Relaxed crystal structures

PbCu2MgSe4 (I-4), relaxed in r2SCAN:
{"group": "I-4", "cell": {"a": 5.822, "c": 11.719}, "sites": [["Cu", "2a", 0, 0, 0], ["Cu", "2c", 0, 0.5, 0.25], ["Mg", "2b", 0, 0, 0.5], ["Pb", "2d", 0, 0.5, 0.75], ["Se", "8g", 0.2131, 0.2618, 0.1192]]}

Cu2MgInSe4 (I-4), relaxed in r2SCAN:
{"group": "I-4", "cell": {"a": 5.729, "c": 11.616}, "sites": [["Cu", "2a", 0, 0, 0], ["Cu", "2c", 0, 0.5, 0.25], ["Mg", "2b", 0, 0, 0.5], ["In", "2d", 0, 0.5, 0.75], ["Se", "8g", 0.2219, 0.253, 0.1234]]}

CaCu2SnSe4 (I-42m), relaxed in r2SCAN:
{"group": "I-42m", "cell": {"a": 6.128, "c": 10.982}, "sites": [["Ca", "2a", 0, 0, 0], ["Sn", "2b", 0, 0, 0.5], ["Cu", "4d", 0, 0.5, 0.25], ["Se", "8i", 0.2696, 0.2696, 0.1464]]}

Ag2MgSnSe4 (I-4), relaxed in r2SCAN:
{"group": "I-4", "cell": {"a": 6.104, "c": 11.753}, "sites": [["Ag", "2a", 0, 0, 0], ["Ag", "2c", 0, 0.5, 0.25], ["Mg", "2b", 0, 0, 0.5], ["Sn", "2d", 0, 0.5, 0.75], ["Se", "8g", 0.2636, 0.247, 0.1245]]}

CaAg2SnSe4 (I-4), relaxed in r2SCAN:
{"group": "I-4", "cell": {"a": 6.127, "c": 12.611}, "sites": [["Ag", "2a", 0, 0, 0], ["Ag", "2c", 0, 0.5, 0.25], ["Ca", "2b", 0, 0, 0.5], ["Sn", "2d", 0, 0.5, 0.75], ["Se", "8g", 0.2468, 0.2278, 0.1334]]}
